Relaxed structures: Pm-3m NbO(100) on Pm-3m YPt3(100)

1 cell of NbO(100) on 1 of YPt3(100), with [001] along [010]; the film is strained by −2.9% and −2.9% in the plane and +1.2% along its normal. The learned potential PET-MAD placed the film on the substrate, for up to three pairs of terminations. DFT then relaxed up to 6 Å on each side of the interface, with the rest of the substrate held and the rest of the film rigid, and the same atoms of each slab alone.

The interface (9 Nb, 9 O, 9 Pt and 3 Y atoms), relaxed in r2SCAN+rVV10:
30
Lattice="4.0882 0 0 0 4.0882 0 0 0 38.4" pbc="T T F"
Y 4.087 0.001 7.604
Pt 2.041 2.045 7.912
Pt 2.043 0.003 9.795
Pt 0 2.045 9.796
Y 0 0 11.856
Pt 2.045 2.046 11.879
Pt 2.045 0.003 13.908
Pt 0.001 2.046 13.906
Y 0.001 0.004 15.917
Pt 2.045 2.048 15.96
Pt 0.001 2.049 17.984
Pt 2.046 0.005 18.158
Nb 0.002 0.007 20.075
Nb 2.046 2.051 20.06
O 0.002 2.051 20.648
O 0.002 0.008 22.265
Nb 2.046 0.008 22.277
O 2.046 2.052 22.267
Nb 0.002 0.008 24.369
O 0.002 2.052 24.367
Nb 2.046 2.052 24.371
Nb 2.048 0.008 26.439
O 0.003 0.006 26.515
O 2.042 2.054 26.515
O 0.003 2.051 28.523
Nb 0.003 0.007 28.731
Nb 2.047 2.041 28.731
Nb 2.048 0.012 30.651
O 0.001 0.005 30.78
O 2.047 2.053 30.784

The strained slab of Pm-3m NbO(100) alone (9 Nb and 9 O atoms), relaxed in r2SCAN+rVV10:
18
Lattice="4.0882 0 0 0 4.0882 0 0 0 25.6" pbc="T T F"
O 0.007 2.068 7.103
Nb 0.007 0.024 7.797
Nb 2.05 2.067 7.797
Nb 2.051 0.024 9.742
O 0.007 0.024 9.915
O 2.049 2.067 9.915
O 0.007 2.067 11.955
Nb 0.006 0.023 12.059
Nb 2.051 2.068 12.06
Nb 2.052 0.025 14.109
O 0.007 0.022 14.185
O 2.046 2.07 14.185
O 0.007 2.067 16.194
Nb 0.008 0.023 16.401
Nb 2.051 2.057 16.401
Nb 2.053 0.028 18.321
O 0.005 0.021 18.45
O 2.052 2.069 18.454
